Relaxed structures from a DFT study of these cases:
- the reaction Zr* + TMEDA(g) → Zr(TMEDA)* (TMEDA = tetramethylethylenediamine) at a top Zr atom (originally bonded to 6 F) on β-ZrF4(-111)
- the reaction Zr(TMEDA)* + 4 F* → Zr vacancy + ZrF4(TMEDA)(g) (TMEDA = tetramethylethylenediamine) at a top Zr atom (originally bonded to 6 F) on β-ZrF4(-111)
- the reaction Zr* + 4 F* → Zr vacancy + ZrF4(g) at a top Zr atom (originally bonded to 6 F) on β-ZrF4(-111)
- the reaction Zr* + 4 F* + TMEDA(g) → Zr vacancy + ZrF4(TMEDA)(g) (TMEDA = tetramethylethylenediamine) at a top Zr atom (originally bonded to 6 F) on β-ZrF4(-111)
- the etch reaction ZrF4(s) + TMEDA(g) → ZrF4(TMEDA)(g) (TMEDA = tetramethylethylenediamine) of bulk ZrF4 (C2/c)
- a top Zr atom (originally bonded to 6 F) carrying 1 TMEDA (TMEDA = tetramethylethylenediamine) on β-ZrF4(-111)

They can include metastable forms and reference structures, such as a clean host or a free molecule. Learned potentials proposed many of the starting structures, and made any amorphous part.

A slab (C6F108H16N2Zr27), relaxed in r2SCAN+rVV10 with the first 40 atoms held:
159
Lattice="12.5928 0 0 -5.6259 14.2797 0 0 0 30" pbc="T T F"
F 6.562 5.092 6
F 6.148 13.282 6.018
F -0.37 8.184 6.238
F 1.135 10.67 6.421
F 6.27 8.835 6.526
F -0.159 4.394 6.559
F 0.443 13.901 6.705
F 3.51 0.959 6.776
F 0.489 1.557 6.794
F 4.364 11.042 6.801
F -3.847 11.376 6.829
F 8.179 2.036 6.931
F 2.119 6.652 6.933
F -2.265 6.295 7.135
F 5.268 2.695 7.272
Zr 12.093 0.12 7.498
Zr 0.02 9.569 7.461
F -1.667 10.677 7.642
F 10.385 1.208 7.726
Zr 5.885 4.556 7.659
F 4.163 5.598 7.713
Zr 5.387 9.849 7.846
Zr 4.942 0.502 7.925
Zr -1.109 5.087 8.024
F 9.955 3.728 8.215
F 3.912 8.376 8.154
F -2.123 13.208 8.306
F -4.617 13.315 8.34
F 6.993 10.913 8.529
F 7.528 3.866 8.616
F 1.436 8.527 8.563
Zr -3.421 11.593 8.655
F 5.202 13.104 8.728
Zr 8.681 2.07 8.759
F 0.542 6.084 8.799
Zr 2.582 6.747 8.757
F -1.248 8.412 8.835
F 6.688 1.378 8.873
F 6.454 6.139 8.859
F 0.396 10.797 9.154
F 6.267 8.595 9.34
F -0.299 3.619 9.395
F -3.406 9.6 9.397
F 8.798 0.093 9.459
F -0.136 0.979 9.478
F 3.993 1.562 9.547
F 4.387 10.836 9.527
F 0.045 13.425 9.469
F 5.03 3.97 9.561
F 2.65 4.772 9.64
F -1.969 6.073 9.758
F 4.324 6.809 10.081
F 8.28 7.27 10.145
F 10.356 2.136 10.167
F -1.775 11.545 10.171
F 2.134 12.146 10.17
Zr -2.422 7.989 10.409
Zr 4.057 12.697 10.38
F 1.7 2.557 10.495
F -4.293 12 10.596
Zr 3.626 3.167 10.75
Zr 6.228 7.152 10.732
F 7.937 2.642 10.795
F 1.867 7.25 10.818
Zr 0.121 11.927 10.831
Zr -0.329 2.302 11.009
F -0.484 7.887 11.144
F 5.942 12.695 11.108
F 6.74 5.172 11.236
F 0.797 9.957 11.431
F 5.648 8.997 11.613
F 5.593 2.789 11.651
F -0.823 4.263 11.716
F -2.518 9.352 11.836
F -0.547 13.787 11.848
F 0.209 0.423 11.868
F 3.776 14.081 11.898
F 3.974 11.332 11.983
F 9.211 4.342 12.073
F 3.58 4.673 12.057
F -2.537 6.722 12.133
F 3.462 1.717 12.179
F 3.12 8.94 12.186
F -3.148 13.596 12.255
F 7.46 7.385 12.407
F 10.797 1.977 12.503
Zr 7.286 3.625 12.469
F 5.008 6.716 12.463
Zr 1.072 8.203 12.486
F -1.006 11.408 12.524
F 1.427 12.18 12.475
Zr 7.544 12.726 12.471
F 0.787 2.636 12.827
F -3.763 11.136 13.04
F 6.274 11.145 13.134
F -0.116 6.521 13.195
Zr -1.775 5.144 13.296
Zr 4.699 9.753 13.274
F 8.117 2.005 13.39
F 2.353 6.805 13.431
Zr 4.02 0.065 13.515
F -0.715 8.896 13.575
F 5.519 4.199 13.661
F 5.544 13.571 13.659
F 7.758 5.184 13.825
Zr 9.913 0.772 13.906
F 1.586 9.733 13.91
Zr 4.017 5.657 14.004
Zr -2.114 10.387 13.989
F 9.117 8.736 14.127
F 2.509 4.198 14.19
F 6.471 8.891 14.227
F 4.936 1.516 14.344
F 9.995 3.709 14.334
F -4.723 13.124 14.302
F 0.222 13.419 14.348
F 2.867 13.538 14.275
F 2.296 1.02 14.362
F -0.19 4.324 14.404
Zr 7.753 7.231 14.502
F 4.065 8.345 14.47
F 3.628 11.044 14.477
Zr 1.574 11.833 14.535
F -2.167 12.631 14.45
F 9.794 6.349 14.635
F 11.856 1.614 14.738
F 5.866 6.446 14.818
F -0.256 10.997 14.949
Zr 1.079 2.65 14.988
F 9.484 1.191 15.709
F 3.632 5.853 15.844
F -2.611 10.397 15.812
H 6.905 13.513 15.999
H 0.479 5.726 16.114
F 2.596 2.806 16.168
H -1.577 4.645 16.377
F 7.905 7.385 16.373
F 1.869 11.992 16.391
H -3.381 13.891 16.381
H 11.315 0.294 16.744
H 10.906 2.946 16.807
C 6.672 14.128 16.859
N 0.721 0.914 17.008
N 0.261 3.805 16.977
H 1.903 5.13 16.983
C 0.818 5.178 16.99
C -1.217 3.891 17.067
C 2.022 0.246 17.235
H 2.81 0.982 17.362
H 6.67 13.501 17.76
H 0.48 5.703 17.89
H -1.509 4.187 18.081
H -3.667 13.891 18.127
C 0.336 1.684 18.218
C 0.795 3.114 18.178
H 1.878 3.189 18.151
H 11.842 1.655 18.296
H 0.73 1.191 19.115
H 0.434 3.637 19.074

A slab (C6F108H16N2Zr27), relaxed in r2SCAN+rVV10 with the first 40 atoms held:
159
Lattice="12.5928 0 0 -5.6259 14.2797 0 0 0 30" pbc="T T F"
F 6.562 5.092 6
F 6.148 13.282 6.018
F -0.37 8.184 6.238
F 1.135 10.67 6.421
F 6.27 8.835 6.526
F -0.159 4.394 6.559
F 0.443 13.901 6.705
F 3.51 0.959 6.776
F 0.489 1.557 6.794
F 4.364 11.042 6.801
F -3.847 11.376 6.829
F 8.179 2.036 6.931
F 2.119 6.652 6.933
F -2.265 6.295 7.135
F 5.268 2.695 7.272
Zr 12.093 0.12 7.498
Zr 0.02 9.569 7.461
F -1.667 10.677 7.642
F 10.385 1.208 7.726
Zr 5.885 4.556 7.659
F 4.163 5.598 7.713
Zr 5.387 9.849 7.846
Zr 4.942 0.502 7.925
Zr -1.109 5.087 8.024
F 9.955 3.728 8.215
F 3.912 8.376 8.154
F -2.123 13.208 8.306
F -4.617 13.315 8.34
F 6.993 10.913 8.529
F 7.528 3.866 8.616
F 1.436 8.527 8.563
Zr -3.421 11.593 8.655
F 5.202 13.104 8.728
Zr 8.681 2.07 8.759
F 0.542 6.084 8.799
Zr 2.582 6.747 8.757
F -1.248 8.412 8.835
F 6.688 1.378 8.873
F 6.454 6.139 8.859
F 0.396 10.797 9.154
F 6.259 8.596 9.347
F -0.304 3.622 9.402
F -3.404 9.601 9.403
F 8.796 0.093 9.455
F -0.131 0.982 9.476
F 3.981 1.561 9.539
F 4.384 10.836 9.524
F 0.043 13.427 9.471
F 5.031 3.965 9.554
F 2.647 4.767 9.626
F -1.971 6.078 9.758
F 4.322 6.808 10.089
F 10.354 2.133 10.164
F 8.278 7.277 10.158
F -1.775 11.544 10.169
F 2.131 12.146 10.167
Zr -2.42 7.99 10.412
Zr 4.053 12.698 10.38
F 1.694 2.568 10.519
F -4.292 12 10.6
Zr 3.627 3.166 10.743
Zr 6.221 7.155 10.743
F 7.947 2.647 10.797
F 1.866 7.248 10.816
Zr 0.121 11.925 10.83
Zr -0.337 2.295 11.013
F -0.481 7.909 11.143
F 5.939 12.682 11.113
F 6.716 5.172 11.241
F 0.817 9.962 11.429
F 5.598 2.783 11.641
F 5.662 9.001 11.629
F -0.839 4.255 11.721
F -0.555 13.783 11.847
F 0.204 0.412 11.861
F -2.532 9.349 11.851
F 3.762 14.068 11.898
F 3.605 4.696 12.019
F 3.967 11.328 11.976
F 9.192 4.377 12.084
F -2.512 6.726 12.135
F 3.472 1.715 12.17
F 3.128 8.932 12.185
F -3.159 13.601 12.262
F 7.463 7.358 12.418
F 10.792 1.941 12.497
Zr 7.285 3.628 12.469
F 5.002 6.732 12.49
Zr 1.084 8.207 12.485
F -1.007 11.39 12.516
F 1.421 12.191 12.476
Zr 7.537 12.725 12.475
F 0.743 2.624 12.842
F -3.778 11.135 13.053
F -0.096 6.515 13.176
F 6.266 11.153 13.159
Zr -1.752 5.155 13.303
Zr 4.69 9.766 13.281
F 8.105 2.008 13.401
F 2.37 6.81 13.429
Zr 4.017 0.069 13.51
F -0.712 8.883 13.577
F 5.515 4.172 13.66
F 5.515 13.573 13.672
Zr 9.895 0.777 13.926
F 7.731 5.165 13.859
F 1.586 9.742 13.904
Zr 4.001 5.613 14
Zr -2.121 10.368 13.978
F 2.547 4.125 14.124
F 9.106 8.716 14.14
F 6.463 8.873 14.228
F 2.302 1.069 14.341
F 10.036 3.665 14.28
F -4.752 13.156 14.306
F 0.207 13.423 14.347
F 2.836 13.566 14.286
F 4.92 1.513 14.369
F -0.146 4.358 14.439
F -2.173 12.626 14.427
Zr 7.722 7.217 14.513
F 4.038 8.437 14.527
F 3.614 11.088 14.462
Zr 1.564 11.839 14.536
F 9.774 6.327 14.625
F 11.844 1.601 14.771
F 5.824 6.432 14.845
F -0.266 10.993 14.94
Zr 1.052 2.637 15.005
F 9.496 1.192 15.737
F 3.52 5.843 15.812
F -2.621 10.398 15.801
H -3.47 13.614 16.117
H 6.804 13.628 16.07
F 2.516 2.927 16.223
H -1.382 5.106 16.291
F 7.894 7.363 16.383
F 1.85 12.003 16.393
H 10.527 3.478 16.505
H 0.999 5.449 16.562
H 3.08 0.686 16.836
C 2.2 0.051 16.929
N 0.982 0.891 16.917
C -1.396 4.224 16.923
H 11.477 0.54 16.957
C 6.782 14.261 16.951
N -0.031 3.668 17.056
C 0.866 4.793 17.423
H 1.842 4.425 17.72
H 6.832 13.634 17.849
H -1.756 4.533 17.911
H -3.37 13.78 17.875
H 11.526 2.192 18.106
C 1.009 1.694 18.159
H 1.98 2.179 18.226
C -0.105 2.699 18.179
H 0.415 5.366 18.24
H 0.906 1.025 19.024
H -0.104 3.249 19.128

A slab (C6F108H16N2Zr27), relaxed in r2SCAN+rVV10 with the first 40 atoms held:
159
Lattice="12.5928 0 0 -5.6259 14.2797 0 0 0 30" pbc="T T F"
F 6.562 5.092 6
F 6.148 13.282 6.018
F -0.37 8.184 6.238
F 1.135 10.67 6.421
F 6.27 8.835 6.526
F -0.159 4.394 6.559
F 0.443 13.901 6.705
F 3.51 0.959 6.776
F 0.489 1.557 6.794
F 4.364 11.042 6.801
F -3.847 11.376 6.829
F 8.179 2.036 6.931
F 2.119 6.652 6.933
F -2.265 6.295 7.135
F 5.268 2.695 7.272
Zr 12.093 0.12 7.498
Zr 0.02 9.569 7.461
F -1.667 10.677 7.642
F 10.385 1.208 7.726
Zr 5.885 4.556 7.659
F 4.163 5.598 7.713
Zr 5.387 9.849 7.846
Zr 4.942 0.502 7.925
Zr -1.109 5.087 8.024
F 9.955 3.728 8.215
F 3.912 8.376 8.154
F -2.123 13.208 8.306
F -4.617 13.315 8.34
F 6.993 10.913 8.529
F 7.528 3.866 8.616
F 1.436 8.527 8.563
Zr -3.421 11.593 8.655
F 5.202 13.104 8.728
Zr 8.681 2.07 8.759
F 0.542 6.084 8.799
Zr 2.582 6.747 8.757
F -1.248 8.412 8.835
F 6.688 1.378 8.873
F 6.454 6.139 8.859
F 0.396 10.797 9.154
F 6.272 8.586 9.327
F -0.288 3.62 9.383
F -3.413 9.609 9.406
F 8.82 0.102 9.483
F -0.164 0.957 9.484
F 3.997 1.568 9.547
F 4.995 3.992 9.537
F 4.4 10.835 9.534
F 0.03 13.442 9.507
F 2.626 4.778 9.639
F -1.967 6.074 9.758
F 4.329 6.816 10.081
F 8.286 7.265 10.128
F 10.352 2.16 10.159
F -1.769 11.534 10.175
F 2.146 12.158 10.168
Zr -2.425 7.991 10.408
Zr 4.076 12.689 10.388
F 1.697 2.526 10.463
F -4.253 12.08 10.626
Zr 6.242 7.138 10.722
F 7.937 2.61 10.806
Zr 3.614 3.168 10.756
F 1.862 7.231 10.81
Zr 0.128 11.921 10.847
Zr -0.336 2.311 10.981
F -0.494 7.9 11.136
F 5.962 12.754 11.13
F 6.775 5.165 11.241
F 0.856 9.922 11.413
F 5.587 2.844 11.57
F 5.691 9.003 11.595
F -0.874 4.254 11.715
F 0.278 0.47 11.885
F -2.549 9.333 11.851
F -0.566 13.686 11.936
F 3.761 14.059 11.923
F 3.568 4.709 12.041
F 4.012 11.315 11.986
F 9.194 4.313 12.097
F -2.56 6.714 12.124
F 3.474 1.762 12.219
F 3.155 8.906 12.176
F 7.476 7.387 12.406
F -3.102 13.678 12.415
F 10.815 1.941 12.486
Zr 7.261 3.589 12.474
F 5.047 6.715 12.45
Zr 1.074 8.176 12.472
F -0.947 11.29 12.516
F 1.48 12.116 12.476
Zr -5.007 12.767 12.505
F 0.801 2.748 12.764
F -0.13 6.491 13.136
F -3.74 11.165 13.061
F 6.303 11.16 13.131
Zr -1.808 5.153 13.301
Zr 4.738 9.718 13.256
F 8.181 2.003 13.403
F 2.331 6.732 13.414
F -0.705 8.86 13.576
F 5.616 13.601 13.645
Zr 4.12 0.12 13.672
F 5.522 4.193 13.65
F 5.471 1.501 13.818
F 7.755 5.164 13.831
Zr 9.905 0.74 13.884
F 1.62 9.666 13.911
Zr 4.037 5.675 13.996
Zr -2.093 10.369 13.997
F 9.105 8.751 14.147
F 2.748 3.967 14.203
F 6.472 8.887 14.224
F -4.666 13.194 14.344
F 0.312 13.34 14.337
F 2.922 13.477 14.289
F 10.019 3.717 14.371
F 4.087 8.255 14.412
F -2.067 12.557 14.431
F 2.432 1.277 14.461
F -0.211 4.388 14.457
Zr 7.76 7.218 14.497
F 3.672 10.977 14.485
Zr 1.624 11.747 14.52
F 9.771 6.371 14.632
F 11.882 1.687 14.688
F 5.872 6.422 14.828
Zr 1.034 2.747 14.865
F -0.2 10.932 14.971
F 9.556 1.118 15.713
F 3.604 5.797 15.824
F -2.564 10.386 15.833
H 5.562 2.083 16.003
H 3.876 2.583 15.979
H -5.307 13.75 16.101
H -3.306 13.859 16.052
N 4.236 0.485 16.204
C 4.586 1.902 16.443
F 1.497 3.848 16.353
F 7.871 7.407 16.367
F 1.923 11.927 16.383
H 0.641 14.242 16.463
H 11.518 0.383 16.685
H -0.508 12.907 16.694
C 2.917 0.053 16.825
C -0.039 0.128 16.881
N 0.75 1.385 16.947
C -0.33 13.966 16.862
H -0.927 2.587 17.396
H 4.642 2.119 17.515
H -2.467 13.54 17.531
C 2.075 1.104 17.565
H 2.583 2.06 17.665
C -0.005 2.263 17.881
H 6.985 13.903 17.852
H -0.337 14.166 17.94
H 0.586 3.127 18.159
H 1.882 0.745 18.584
H -0.27 1.691 18.776

A slab (C6F108H16N2Zr27), relaxed in r2SCAN+rVV10 with the first 40 atoms held:
159
Lattice="12.5928 0 0 -5.6259 14.2797 0 0 0 30" pbc="T T F"
F 6.562 5.092 6
F 6.148 13.282 6.018
F -0.37 8.184 6.238
F 1.135 10.67 6.421
F 6.27 8.835 6.526
F -0.159 4.394 6.559
F 0.443 13.901 6.705
F 3.51 0.959 6.776
F 0.489 1.557 6.794
F 4.364 11.042 6.801
F -3.847 11.376 6.829
F 8.179 2.036 6.931
F 2.119 6.652 6.933
F -2.265 6.295 7.135
F 5.268 2.695 7.272
Zr 12.093 0.12 7.498
Zr 0.02 9.569 7.461
F -1.667 10.677 7.642
F 10.385 1.208 7.726
Zr 5.885 4.556 7.659
F 4.163 5.598 7.713
Zr 5.387 9.849 7.846
Zr 4.942 0.502 7.925
Zr -1.109 5.087 8.024
F 9.955 3.728 8.215
F 3.912 8.376 8.154
F -2.123 13.208 8.306
F -4.617 13.315 8.34
F 6.993 10.913 8.529
F 7.528 3.866 8.616
F 1.436 8.527 8.563
Zr -3.421 11.593 8.655
F 5.202 13.104 8.728
Zr 8.681 2.07 8.759
F 0.542 6.084 8.799
Zr 2.582 6.747 8.757
F -1.248 8.412 8.835
F 6.688 1.378 8.873
F 6.454 6.139 8.859
F 0.396 10.797 9.154
F 6.272 8.591 9.341
F -0.307 3.631 9.403
F -3.407 9.6 9.399
F 0.06 13.402 9.439
F 8.802 0.09 9.463
F -0.126 1.002 9.463
F 3.983 1.613 9.517
F 4.396 10.832 9.537
F 5.015 4.018 9.566
F 2.65 4.8 9.681
F -1.969 6.076 9.758
F 10.359 2.138 10.141
F 4.329 6.815 10.076
F 8.288 7.267 10.141
F -1.765 11.536 10.165
F 2.149 12.133 10.19
Zr -2.421 7.993 10.415
Zr 4.072 12.698 10.388
F 1.689 2.593 10.521
F -4.272 12.028 10.616
Zr 6.244 7.129 10.718
F 7.933 2.629 10.811
Zr 3.624 3.191 10.764
F 1.862 7.257 10.812
Zr 0.132 11.914 10.826
Zr -0.335 2.302 11.008
F 5.955 12.686 11.11
F 6.814 5.167 11.23
F -0.492 7.867 11.153
F 0.78 9.939 11.433
F 5.582 2.863 11.622
F 5.635 8.962 11.611
F -0.773 4.255 11.747
F 0.22 0.43 11.831
F -2.539 9.36 11.841
F -0.479 13.769 11.795
F 3.779 14.068 11.901
F 3.996 11.315 12.006
F 3.487 1.673 12.109
F 9.235 4.309 12.101
F -2.545 6.709 12.132
F 3.451 4.591 12.204
F 3.109 8.939 12.184
F -3.102 13.61 12.268
F 5.028 6.623 12.423
F 7.452 7.401 12.412
F 10.767 1.988 12.455
Zr 7.286 3.606 12.49
Zr 1.063 8.192 12.488
F -1.019 11.428 12.519
F 1.427 12.124 12.494
Zr 7.546 12.758 12.515
F 0.849 2.57 12.881
F 6.298 11.124 13.135
F -3.771 11.185 13.116
F -0.139 6.526 13.233
Zr -1.772 5.134 13.309
Zr 4.718 9.735 13.261
F 8.173 2.018 13.407
F 2.314 6.726 13.39
Zr 4.107 0.047 13.459
F -0.724 8.905 13.561
F 5.574 13.531 13.604
F 5.511 4.227 13.676
F 7.763 5.195 13.819
Zr 9.958 0.757 13.918
F 5.332 1.474 13.92
F 1.596 9.683 13.93
Zr 4.03 5.733 14.035
Zr -2.099 10.406 14.006
F 9.106 8.762 14.137
F 6.459 8.883 14.246
F 4.098 8.171 14.332
F -4.683 13.364 14.276
F 2.917 13.457 14.281
F 2.675 1.216 14.45
F 9.971 3.774 14.409
F -0.182 4.272 14.391
F 0.258 13.38 14.385
F 2.608 4.102 14.522
Zr 7.778 7.234 14.498
F 3.655 10.944 14.518
F -2.125 12.654 14.457
F 11.751 1.656 14.618
F 9.8 6.38 14.633
Zr 1.612 11.8 14.554
F 5.877 6.419 14.854
F -0.235 10.978 14.944
Zr 1.113 2.601 14.999
H 4.773 2.479 15.634
F 9.469 1.127 15.709
F 3.535 6.065 15.848
F -2.572 10.388 15.833
H -0.251 5.67 16.18
F 0.809 1.23 16.292
H 4.426 4.095 16.295
H 10.939 3.787 16.355
F 7.893 7.384 16.372
F 1.883 11.921 16.416
C 4.438 3.031 16.505
H 3.47 0.531 16.615
H 1.468 5.599 16.572
N 3.091 2.589 16.905
C 0.475 5.294 16.892
N 0.375 3.816 16.975
C -1.049 3.45 17.191
H 11.456 2.369 17.275
H 5.149 2.868 17.325
C 3.229 1.215 17.426
H 2.878 4.502 17.715
H 2.304 0.872 17.874
H 0.257 5.729 17.873
C 2.615 3.477 17.981
H -1.407 3.922 18.112
H 4.035 1.181 18.168
C 1.127 3.348 18.169
H 0.847 2.311 18.345
H 3.128 3.245 18.924
H 0.804 3.937 19.036
